Relaxed structures from a DFT study of these cases:
- the reaction La* + NH3(g) → La(NH3)* at a top La atom (originally bonded to 9 F) on LaF3(0001)
- the reaction La(NH3)* + 3 F* → La vacancy + LaF3(NH3)(g) at a top La atom (originally bonded to 9 F) on LaF3(0001)
- the reaction La* + 3 F* → La vacancy + LaF3(g) at a top La atom (originally bonded to 9 F) on LaF3(0001)
- the reaction La* + 3 F* + NH3(g) → La vacancy + LaF3(NH3)(g) at a top La atom (originally bonded to 9 F) on LaF3(0001)
- the etch reaction LaF3(s) + NH3(g) → LaF3(NH3)(g) of bulk LaF3 (P-3c1)
- a top La atom (originally bonded to 9 F) carrying 1 NH3 on LaF3(0001)

They can include metastable forms and reference structures, such as a clean host or a free molecule. Learned potentials proposed many of the starting structures, and made any amorphous part.

A slab (81 F, 3 H, 27 La and 1 N atoms), relaxed in r2SCAN+rVV10 with the first 24 atoms held:
112
Lattice="12.3864 0 0 6.1932 10.727 0 0 0 30" pbc="T T F"
F 9.851 0.834 6.003
F 6.738 0.966 6.004
F 1.99 1.778 6.003
F 3.66 4.408 6.004
F 12.938 4.535 6
F 8.18 5.353 6.004
F 9.845 7.982 6
F 6.738 8.114 6.003
F 14.376 8.937 6
F 10.323 3.577 6.57
F 16.513 7.152 6.57
F 10.322 10.725 6.57
F 0 0 7.025
F 6.193 3.575 7.03
F 12.386 7.151 7.018
La 8.314 2.275 7.205
La 4.007 2.389 7.205
La 12.455 2.486 7.204
La 14.505 5.848 7.205
La 10.198 5.968 7.205
La 6.259 6.062 7.205
La 8.312 9.424 7.204
La 16.392 9.543 7.204
La 12.455 9.638 7.205
F 8.257 0 8.022
F 2.065 3.577 8.02
F 8.257 7.15 8.02
F 2.283 0.906 8.414
F 5.834 1.14 8.415
F 10.46 1.523 8.41
F 8.481 4.484 8.412
F 12.03 4.721 8.407
F 4.264 5.107 8.421
F 14.67 8.06 8.406
F 5.836 8.296 8.408
F 10.458 8.672 8.408
F 8.086 2.161 9.604
F 12.665 2.352 9.606
F 4.019 2.65 9.599
F 14.271 5.746 9.606
F 6.476 5.929 9.603
F 10.223 6.218 9.608
F 8.09 9.308 9.606
F 12.659 9.487 9.607
F 16.409 9.789 9.604
F 4.127 0.003 10.348
F 10.32 3.575 10.35
F 4.129 7.145 10.358
La 2.114 1.212 10.848
La 6.173 1.157 10.848
La 10.289 1.223 10.834
La 12.367 4.728 10.834
La 8.302 4.781 10.837
La 6.18 8.302 10.83
La 10.292 8.381 10.837
La 14.495 8.351 10.83
La 4.098 4.79 10.852
F 0.002 0.002 10.972
F 6.196 3.582 10.966
F 12.386 7.154 10.996
F 14.444 3.584 11.282
F 8.258 7.154 11.277
F 14.446 10.724 11.275
F 4.191 2.113 12.043
F 12.103 2.477 12.056
F 8.47 2.585 12.056
F 10.378 5.666 12.059
F 5.914 6.043 12.054
F 14.675 6.151 12.057
F 16.577 9.253 12.054
F 12.091 9.64 12.062
F 8.484 9.742 12.062
F 10.241 0.904 13.255
F 6.48 1.288 13.275
F 1.848 1.416 13.273
F 4.068 4.493 13.314
F 12.666 4.86 13.266
F 8.039 4.979 13.269
F 10.246 8.044 13.264
F 6.495 8.409 13.251
F 14.222 8.539 13.254
F 4.124 0 13.703
F 10.319 3.572 13.664
F 16.514 7.167 13.657
La 4.109 2.26 14.532
La 8.368 2.424 14.46
La 12.295 2.462 14.458
La 10.299 5.834 14.465
La 6.098 6.049 14.452
La 14.559 6.019 14.452
La 16.491 9.427 14.458
La 8.365 9.565 14.466
La 12.293 9.601 14.467
F 12.374 -0.001 14.786
F 12.383 7.142 14.83
F 6.205 3.597 14.855
F 14.431 3.605 14.995
F 8.253 7.139 14.987
F 14.46 10.724 14.961
F 2.507 0.825 15.707
F 5.715 0.857 15.707
F 10.35 1.787 15.676
F 8.782 4.429 15.691
F 11.831 4.478 15.69
F 4.15 5.498 15.741
F 14.944 8.037 15.674
F 5.67 8.089 15.669
F 10.344 8.931 15.688
N 4.13 2.942 17.09
H 4.134 3.955 17.167
H 3.308 2.578 17.557
H 4.945 2.568 17.561

A molecule (3 F, 3 H, 1 La and 1 N atoms), relaxed in r2SCAN+rVV10:
8
pbc="F F F"
La -0.836 0.723 1.064
F -2.5 -0.388 0.309
F -0.219 2.507 0.056
F 0.476 -0.181 2.491
N 0.617 -0.537 -0.786
H 1.371 -1.071 -0.37
H 1.034 0.127 -1.428
H 0.058 -1.181 -1.336
